Relaxed structures: C2/c GdNbO4(010) on C2/c ZrMo2O8(11-1)

2 cells of GdNbO4(010) on 1 of ZrMo2O8(11-1), with [100] along [1-10]; the film is strained by +1.8% and −4.1% in the plane and +1.2% along its normal. The learned potential PET-MAD placed the film on the substrate, for up to three pairs of terminations. DFT then relaxed up to 6 Å on each side of the interface, with the rest of the substrate held and the rest of the film rigid, and the same atoms of each slab alone.

The interface (16 Gd, 16 Mo, 16 Nb, 128 O and 8 Zr atoms), relaxed in r2SCAN+rVV10:
184
Lattice="6.9537 0 0 0.7664 7.5969 0 0 0 57.6" pbc="T T F"
O 4.356 6.143 7.274
O 2.95 2.14 7.509
O 7.036 5.917 7.476
O 6.862 2.326 7.81
Mo 5.623 6.031 8.386
Zr 4.8 2.338 8.576
Mo 1.506 2.17 8.653
O 4.885 0.338 9.024
O 5.399 4.241 9.098
O 1.359 0.667 9.384
O 3.191 2.752 9.836
O 3.045 5.646 9.827
O 0.998 3.555 9.957
O 6.257 6.12 10.438
O 5.764 2.109 10.484
Mo 2.737 4.348 10.847
Mo 5.574 0.33 11.061
Zr 6.336 4.155 11.217
O 4.276 4.168 11.719
O 1.364 4.946 11.958
O 0.038 0.032 12.076
O 4.294 0.4 12.151
O 6.775 2.805 12.81
O 2.512 2.451 12.851
O 6.101 5.465 13.033
O 3.26 6.26 13.322
Zr 1.181 6.298 13.723
Mo 1.185 2.445 13.893
Mo 4.779 6.027 14.216
O 1.04 0.689 14.49
O 1.186 4.323 14.532
O 6.482 6.931 14.916
O 5.564 2.163 15.171
O 4.45 4.684 15.184
O 4.298 7.513 15.439
O 1.875 2.523 15.823
O 2.021 6.158 15.865
Mo 5.236 0.82 16.139
Mo 1.875 4.402 16.462
Zr 1.879 0.549 16.631
O 6.755 0.587 17.033
O 3.913 1.382 17.322
O 3.239 4.042 17.545
O 0.548 4.396 17.504
O 5.799 6.437 18.232
O 3.108 6.791 18.191
O 1.667 1.854 18.414
O 5.78 2.649 18.704
Zr 3.701 2.687 19.105
Mo 4.472 6.431 19.274
Mo 0.345 2.416 19.598
O 3.706 0.713 19.913
O 4.326 4.675 19.872
O 2.049 3.32 20.297
O 6.971 1.073 20.566
O 1.897 6.149 20.553
O 6.819 3.902 20.821
O 4.541 2.547 21.246
O 5.161 6.509 21.205
Mo 1.568 4.806 21.521
Mo 4.396 0.791 21.844
Zr 5.166 4.535 22.013
O 3.087 4.573 22.415
O 7.2 5.367 22.704
O 5.759 0.431 22.927
O 3.068 0.785 22.886
O 1.265 2.771 23.543
O 5.541 3.192 23.633
O 4.953 5.865 23.771
O 2.104 6.699 24.022
Zr 6.978 6.669 24.488
Mo 6.949 2.815 24.648
Mo 3.596 6.385 24.928
O 7.026 4.682 25.247
O 6.781 1.075 25.308
O 5.316 7.204 25.737
O 3.216 4.984 25.787
O 2.372 0.247 26.178
O 4.45 2.392 26.161
O 0.963 6.509 26.526
O 0.76 2.904 26.565
Mo 4.059 1.012 27.032
Mo 0.854 4.771 27.168
Zr 0.713 0.912 27.408
O 5.571 0.623 27.976
O 2.674 1.505 28.142
O 2.204 4.508 28.227
O 6.491 4.978 28.257
O 4.34 6.675 29.039
O 0.446 2.346 29.102
O 4.633 3.036 29.111
O 1.569 7.166 29.062
Gd 2.559 2.949 29.976
Gd 6.406 6.712 29.964
Nb 6.005 2.886 30.243
Nb 3.004 6.764 30.249
O 6.287 4.662 31.01
O 2.73 5.007 30.997
O 2.437 0.895 31.061
O 5.753 1.147 31.057
O 4.746 6.575 31.739
O 0.899 2.775 31.785
O 4.232 3.084 31.784
O 1.135 6.874 31.759
Nb 0.63 1.023 32.541
Nb 4.502 4.826 32.535
Gd 1.018 4.828 32.846
Gd 4.109 1.028 32.862
O 2 0.68 33.735
O 6.215 1.368 33.736
O 5.872 4.498 33.726
O 3.124 5.17 33.715
O 3.963 2.569 34.648
O 1.166 3.286 34.649
O 0.869 6.367 34.648
O 5.027 7.085 34.649
Gd 6.041 2.927 35.52
Gd 2.947 6.725 35.52
Nb 2.565 2.926 35.811
Nb 6.425 6.725 35.811
O 5.938 0.855 36.599
O 2.283 1.199 36.6
O 2.845 4.654 36.599
O 6.143 4.998 36.6
O 4.392 2.755 37.346
O 0.737 3.098 37.344
O 1.298 6.554 37.346
O 4.597 6.897 37.344
Nb 4.111 1.027 38.134
Nb 1.017 4.825 38.134
Gd 0.633 1.028 38.425
Gd 4.493 4.827 38.425
O 5.508 0.666 39.295
O 2.712 1.39 39.294
O 2.415 4.464 39.295
O 6.572 5.188 39.294
O 0.486 2.569 40.223
O 4.643 3.286 40.225
O 4.346 6.367 40.223
O 1.55 7.085 40.225
Gd 2.564 2.927 41.096
Gd 6.424 6.725 41.096
Nb 6.042 2.926 41.387
Nb 2.948 6.725 41.387
O 2.461 0.855 42.175
O 5.76 1.199 42.175
O 6.321 4.654 42.175
O 2.666 4.998 42.175
O 0.915 2.755 42.922
O 4.214 3.098 42.92
O 4.775 6.554 42.922
O 1.12 6.897 42.92
Nb 0.634 1.027 43.71
Nb 4.494 4.825 43.71
Gd 4.11 1.028 44
Gd 1.016 4.827 44
O 2.031 0.666 44.871
O 6.189 1.39 44.87
O 5.892 4.464 44.871
O 3.095 5.188 44.87
O 3.952 2.578 45.788
O 1.174 3.276 45.788
O 0.858 6.377 45.788
O 5.034 7.074 45.788
Gd 6.04 2.927 46.63
Gd 2.947 6.725 46.63
Nb 2.563 2.926 46.955
Nb 6.423 6.725 46.955
O 5.934 0.899 47.68
O 2.284 1.156 47.68
O 2.841 4.698 47.68
O 6.144 4.954 47.68
O 4.299 2.787 48.524
O 0.828 3.066 48.523
O 1.205 6.585 48.524
O 4.688 6.864 48.523
Nb 4.108 1.027 49.33
Nb 1.014 4.825 49.33
Gd 0.631 1.028 49.395
Gd 4.491 4.826 49.395
O 5.589 0.994 50.399
O 2.626 1.058 50.397
O 2.495 4.793 50.399
O 6.486 4.857 50.397

The slab of C2/c ZrMo2O8(11-1) alone (16 Mo, 64 O and 8 Zr atoms), relaxed in r2SCAN+rVV10:
88
Lattice="6.9537 0 0 0.7664 7.5969 0 0 0 34.56" pbc="T T F"
O 4.356 6.143 6.682
O 2.95 2.14 6.917
O 7.036 5.917 6.884
O 6.862 2.326 7.218
Mo 5.623 6.031 7.794
Zr 4.8 2.338 7.984
Mo 1.506 2.17 8.062
O 4.885 0.338 8.433
O 5.399 4.241 8.506
O 1.359 0.667 8.792
O 3.191 2.752 9.244
O 3.045 5.646 9.235
O 0.998 3.555 9.365
O 6.257 6.12 9.846
O 5.764 2.109 9.892
Mo 2.737 4.348 10.255
Mo 5.574 0.33 10.469
Zr 6.336 4.155 10.626
O 4.276 4.168 11.127
O 1.364 4.946 11.366
O 0.038 0.032 11.484
O 4.294 0.4 11.559
O 6.775 2.805 12.218
O 2.512 2.451 12.259
O 6.101 5.465 12.441
O 3.26 6.26 12.73
Zr 1.181 6.298 13.132
Mo 1.185 2.445 13.301
Mo 4.779 6.027 13.624
O 1.04 0.689 13.899
O 1.186 4.323 13.94
O 6.482 6.931 14.324
O 5.564 2.163 14.58
O 4.45 4.684 14.592
O 4.298 7.513 14.848
O 1.875 2.523 15.232
O 2.021 6.158 15.273
Mo 5.236 0.82 15.547
Mo 1.875 4.402 15.871
Zr 1.879 0.549 16.04
O 6.755 0.587 16.441
O 3.913 1.382 16.731
O 0.548 4.396 16.913
O 3.239 4.042 16.954
O 5.799 6.437 17.641
O 3.108 6.791 17.6
O 1.667 1.854 17.823
O 5.78 2.649 18.112
Zr 3.701 2.687 18.514
Mo 4.472 6.431 18.683
Mo 0.345 2.416 19.006
O 3.706 0.713 19.322
O 4.326 4.675 19.281
O 2.049 3.32 19.706
O 6.971 1.073 19.974
O 1.897 6.149 19.961
O 6.819 3.902 20.229
O 5.161 6.509 20.613
O 4.541 2.547 20.655
Mo 1.568 4.806 20.929
Mo 4.396 0.791 21.253
Zr 5.166 4.535 21.422
O 3.087 4.573 21.823
O 7.2 5.367 22.112
O 5.759 0.431 22.336
O 3.068 0.785 22.295
O 1.287 2.852 22.975
O 5.549 3.199 23.062
O 4.978 5.88 23.191
O 2.077 6.637 23.433
Zr 6.979 6.68 23.915
Mo 6.969 2.908 24.077
Mo 3.614 6.472 24.316
O 6.792 1.122 24.654
O 7.053 4.716 24.695
O 5.357 7.259 25.192
O 2.388 0.473 25.307
O 3.304 5.178 25.342
O 4.231 2.546 25.722
O 0.699 2.892 26.1
O 0.954 6.586 26.053
Mo 4.077 1.055 26.475
Zr 0.77 0.892 26.585
Mo 0.714 4.796 26.752
O 5.672 0.919 27.332
O 2.632 1.103 27.621
O 6.243 4.904 27.641
O 1.965 4.675 27.881

The strained slab of C2/c GdNbO4(010) alone (16 Gd, 16 Nb and 64 O atoms), relaxed in r2SCAN+rVV10:
96
Lattice="6.9537 0 0 0.7664 7.5969 0 0 0 34.56" pbc="T T F"
O 0.537 2.882 6.585
O 4.586 2.964 6.585
O 4.397 6.681 6.585
O 1.493 6.762 6.585
Gd 2.561 2.923 7.553
Gd 6.422 6.722 7.553
Nb 6.038 2.923 7.684
Nb 2.945 6.722 7.684
O 2.371 0.891 8.486
O 5.846 1.157 8.486
O 6.231 4.689 8.486
O 2.753 4.955 8.486
O 0.897 2.79 9.311
O 4.227 3.057 9.311
O 4.757 6.589 9.311
O 1.133 6.855 9.311
Nb 0.632 1.024 10.044
Nb 4.492 4.823 10.044
Gd 4.109 1.024 10.371
Gd 1.015 4.823 10.371
O 2.009 0.688 11.229
O 6.208 1.361 11.229
O 5.869 4.487 11.229
O 3.114 5.16 11.229
O 3.96 2.566 12.167
O 1.164 3.283 12.168
O 0.866 6.364 12.167
O 5.024 7.082 12.168
Gd 6.038 2.923 13.04
Gd 2.945 6.722 13.04
Nb 2.562 2.923 13.33
Nb 6.422 6.721 13.33
O 5.935 0.852 14.118
O 2.28 1.196 14.119
O 2.842 4.65 14.118
O 6.14 4.995 14.119
O 4.389 2.752 14.865
O 0.734 3.095 14.864
O 1.295 6.55 14.865
O 4.594 6.893 14.864
Nb 4.108 1.024 15.653
Nb 1.014 4.822 15.653
Gd 0.63 1.025 15.944
Gd 4.49 4.824 15.944
O 5.506 0.663 16.815
O 2.709 1.387 16.814
O 2.412 4.461 16.815
O 6.569 5.185 16.814
O 0.483 2.566 17.742
O 4.641 3.283 17.744
O 4.343 6.364 17.742
O 1.547 7.082 17.744
Gd 2.561 2.923 18.616
Gd 6.422 6.722 18.616
Nb 6.039 2.923 18.906
Nb 2.946 6.721 18.906
O 2.458 0.852 19.694
O 5.757 1.196 19.695
O 6.319 4.65 19.694
O 2.663 4.995 19.695
O 0.912 2.752 20.441
O 4.211 3.095 20.439
O 4.772 6.55 20.441
O 1.117 6.893 20.439
Nb 0.631 1.024 21.229
Nb 4.491 4.822 21.229
Gd 4.107 1.025 21.519
Gd 1.014 4.824 21.519
O 2.029 0.663 22.39
O 6.186 1.387 22.39
O 5.889 4.461 22.39
O 3.092 5.185 22.39
O 3.949 2.575 23.307
O 1.172 3.273 23.307
O 0.855 6.373 23.307
O 5.032 7.071 23.307
Gd 6.038 2.923 24.149
Gd 2.944 6.722 24.149
Nb 2.56 2.923 24.475
Nb 6.42 6.721 24.475
O 5.932 0.896 25.199
O 2.281 1.152 25.199
O 2.838 4.695 25.199
O 6.141 4.951 25.199
O 4.296 2.783 26.044
O 0.825 3.062 26.042
O 1.202 6.582 26.044
O 4.685 6.861 26.042
Nb 4.105 1.023 26.849
Nb 1.012 4.822 26.849
Gd 0.628 1.025 26.914
Gd 4.488 4.823 26.914
O 5.586 0.991 27.918
O 2.623 1.055 27.916
O 2.492 4.789 27.918
O 6.483 4.853 27.916

The interface (16 Gd, 16 Mo, 16 Nb, 128 O and 8 Zr atoms), relaxed in r2SCAN+rVV10:
184
Lattice="6.9537 0 0 0.7664 7.5969 0 0 0 57.6" pbc="T T F"
O 6.251 1.977 6.928
O 5.484 7.223 7.21
O 3.195 5.344 7.65
O 2.9 2.145 7.65
Mo 6.099 0.604 7.877
O 0.88 0.048 8.173
Zr 2.982 0.174 8.435
Mo 3.066 3.805 8.492
O 5.033 1.033 9.273
O 4.58 3.612 9.414
O 1.846 3.939 9.699
O 4.244 6.432 9.978
O 2.741 1.399 10.216
O 6.937 6.066 10.15
O 6.902 2.262 10.523
Zr 4.841 2.309 11.031
Mo 5.578 6.054 11.128
Mo 1.47 2.068 11.405
O 4.797 0.323 11.792
O 5.455 4.31 11.765
O 3.184 2.93 12.15
O 1.125 0.731 12.374
O 3.054 5.77 12.414
O 1.012 3.527 12.676
O 5.688 2.172 13.101
O 6.308 6.134 13.06
Mo 2.715 4.431 13.376
Mo 5.543 0.416 13.699
Zr 6.313 4.16 13.868
O 4.234 4.198 14.269
O 1.393 4.992 14.559
O 4.215 0.41 14.741
O 6.906 0.056 14.782
O 6.775 2.805 15.428
O 2.512 2.451 15.469
O 6.101 5.465 15.651
O 3.26 6.26 15.941
Zr 1.181 6.298 16.342
Mo 1.185 2.445 16.511
Mo 4.779 6.027 16.834
O 1.04 0.689 17.109
O 1.186 4.323 17.15
O 6.482 6.931 17.534
O 5.564 2.163 17.79
O 4.45 4.684 17.802
O 4.298 7.513 18.058
O 1.875 2.523 18.442
O 2.021 6.158 18.483
Mo 5.236 0.82 18.757
Mo 1.875 4.402 19.081
Zr 1.879 0.549 19.25
O 6.755 0.587 19.651
O 3.913 1.382 19.941
O 0.548 4.396 20.123
O 3.239 4.042 20.164
O 3.108 6.791 20.81
O 5.799 6.437 20.851
O 1.667 1.854 21.033
O 5.78 2.649 21.323
Zr 3.701 2.687 21.724
Mo 4.472 6.431 21.893
Mo 0.345 2.416 22.216
O 3.706 0.713 22.532
O 4.326 4.675 22.491
O 2.064 3.29 22.944
O 6.953 1.071 23.17
O 1.916 6.069 23.278
O 6.822 3.914 23.412
O 5.225 6.521 23.801
O 4.544 2.535 23.854
Mo 1.599 4.716 24.233
Mo 4.393 0.792 24.444
Zr 5.205 4.543 24.607
O 3.148 4.577 25.122
O 3.021 0.72 25.41
O 7.211 5.31 25.388
O 5.744 0.48 25.598
O 1.153 2.767 25.664
O 5.424 3.236 26.229
O 5.113 5.937 26.381
O 2.036 6.46 26.785
Mo 6.976 2.752 26.965
Zr 7.052 6.786 27.131
Mo 3.704 6.324 27.483
O 6.977 1.12 27.768
O 0.476 4.042 28.096
O 3.638 0.137 28.222
O 3.983 5.062 28.634
O 6.594 6.61 29.216
O 2.549 2.719 29.424
O 5.421 2.674 29.417
O 2.344 6.775 29.417
Gd 0.525 2.937 30.285
Gd 4.462 6.682 30.41
Nb 3.986 2.872 30.493
Nb 0.981 6.717 30.598
O 0.348 0.887 31.322
O 0.762 4.937 31.307
O 3.849 1.134 31.39
O 4.215 4.64 31.371
O 6.147 6.831 32.048
O 2.194 3.036 32.135
O 2.699 6.569 32.086
O 5.872 2.777 32.152
Nb 5.569 1.035 32.852
Nb 2.499 4.773 32.86
Gd 2.093 1.01 33.189
Gd 5.969 4.799 33.193
O 6.943 0.651 34.039
O 1.117 5.144 34.04
O 4.202 1.334 34.063
O 3.864 4.471 34.068
O 1.953 2.544 34.979
O 6.111 3.262 34.98
O 5.813 6.343 34.979
O 3.017 7.06 34.98
Gd 4.031 2.902 35.852
Gd 0.938 6.7 35.852
Nb 0.555 2.902 36.142
Nb 4.416 6.7 36.142
O 3.929 0.831 36.93
O 0.273 1.175 36.931
O 0.835 4.629 36.93
O 4.133 4.973 36.931
O 2.382 2.731 37.677
O 5.681 3.074 37.675
O 6.242 6.529 37.677
O 2.587 6.872 37.675
Nb 2.101 1.002 38.465
Nb 5.961 4.801 38.465
Gd 5.577 1.004 38.756
Gd 2.484 4.802 38.756
O 3.499 0.641 39.627
O 0.702 1.365 39.626
O 7.359 4.44 39.627
O 4.562 5.164 39.626
O 5.43 2.544 40.554
O 2.634 3.262 40.556
O 2.336 6.343 40.554
O 6.494 7.06 40.556
Gd 0.554 2.902 41.427
Gd 4.415 6.7 41.427
Nb 4.032 2.902 41.718
Nb 0.939 6.7 41.718
O 0.452 0.831 42.506
O 3.75 1.175 42.507
O 4.312 4.629 42.506
O 0.656 4.973 42.507
O 5.859 2.731 43.253
O 2.204 3.074 43.251
O 2.765 6.529 43.253
O 6.064 6.872 43.251
Nb 5.578 1.002 44.041
Nb 2.484 4.801 44.041
Gd 2.1 1.004 44.331
Gd 5.96 4.802 44.331
O 6.976 0.641 45.202
O 4.179 1.365 45.201
O 3.882 4.44 45.202
O 1.085 5.164 45.201
O 1.942 2.554 46.119
O 6.118 3.251 46.119
O 5.802 6.352 46.119
O 3.025 7.05 46.119
Gd 4.031 2.902 46.961
Gd 0.937 6.7 46.961
Nb 0.553 2.902 47.287
Nb 4.413 6.7 47.287
O 3.925 0.875 48.011
O 0.274 1.131 48.011
O 0.831 4.673 48.011
O 4.134 4.93 48.011
O 2.289 2.762 48.855
O 5.772 3.041 48.854
O 6.149 6.561 48.855
O 2.678 6.84 48.854
Nb 2.098 1.002 49.661
Gd 5.575 1.003 49.726
Gd 2.481 4.802 49.726
Nb 5.958 4.801 49.661
O 0.616 1.034 50.728
O 3.579 0.97 50.73
O 0.485 4.768 50.73
O 4.476 4.832 50.728

The slab of C2/c ZrMo2O8(11-1) alone (16 Mo, 64 O and 8 Zr atoms), relaxed in r2SCAN+rVV10:
88
Lattice="6.9537 0 0 0.7664 7.5969 0 0 0 35.84" pbc="T T F"
O 6.251 1.977 7.047
O 5.484 7.223 7.328
O 2.9 2.145 7.769
O 3.195 5.344 7.769
Mo 6.099 0.604 7.996
O 0.88 0.048 8.292
Zr 2.982 0.174 8.554
Mo 3.066 3.805 8.611
O 5.033 1.033 9.392
O 4.58 3.612 9.533
O 1.846 3.939 9.818
O 4.244 6.432 10.097
O 2.741 1.399 10.335
O 6.937 6.066 10.269
O 6.902 2.262 10.642
Zr 4.841 2.309 11.15
Mo 5.578 6.054 11.246
Mo 1.47 2.068 11.524
O 4.797 0.323 11.911
O 5.455 4.31 11.883
O 3.184 2.93 12.269
O 1.125 0.731 12.493
O 3.054 5.77 12.533
O 1.012 3.527 12.795
O 5.688 2.172 13.22
O 6.308 6.134 13.179
Mo 2.715 4.431 13.494
Mo 5.543 0.416 13.818
Zr 6.313 4.16 13.987
O 4.234 4.198 14.388
O 1.393 4.992 14.678
O 6.906 0.056 14.901
O 4.215 0.41 14.86
O 6.775 2.805 15.547
O 2.512 2.451 15.588
O 6.101 5.465 15.77
O 3.26 6.26 16.059
Zr 1.181 6.298 16.461
Mo 1.185 2.445 16.63
Mo 4.779 6.027 16.953
O 1.04 0.689 17.228
O 1.186 4.323 17.269
O 6.482 6.931 17.653
O 5.564 2.163 17.909
O 4.45 4.684 17.921
O 4.298 7.513 18.177
O 1.875 2.523 18.561
O 2.021 6.158 18.602
Mo 5.236 0.82 18.876
Mo 1.875 4.402 19.2
Zr 1.879 0.549 19.369
O 6.755 0.587 19.77
O 3.913 1.382 20.06
O 0.548 4.396 20.242
O 3.239 4.042 20.283
O 3.108 6.791 20.929
O 5.799 6.437 20.97
O 1.667 1.854 21.152
O 5.78 2.649 21.441
Zr 3.701 2.687 21.843
Mo 4.472 6.431 22.012
Mo 0.345 2.416 22.335
O 4.326 4.675 22.61
O 3.706 0.713 22.651
O 2.054 3.296 23.05
O 6.953 1.077 23.298
O 1.927 6.093 23.305
O 6.824 3.918 23.56
O 5.231 6.515 23.915
O 4.553 2.528 23.958
Mo 1.577 4.776 24.299
Mo 4.433 0.778 24.582
Zr 5.154 4.525 24.688
O 3.108 4.593 25.174
O 7.284 5.462 25.496
O 3.069 0.744 25.555
O 5.757 0.417 25.745
O 1.219 2.922 26.006
O 5.44 3.23 26.298
O 4.957 5.802 26.432
Mo 6.959 3.067 27.219
Zr 7.06 6.677 27.279
O 2.184 6.803 27.537
Mo 3.928 6.265 27.832
O 6.847 1.549 28.083
O 7.12 4.728 28.063
O 5.324 7.234 28.48
O 3.779 4.905 28.799
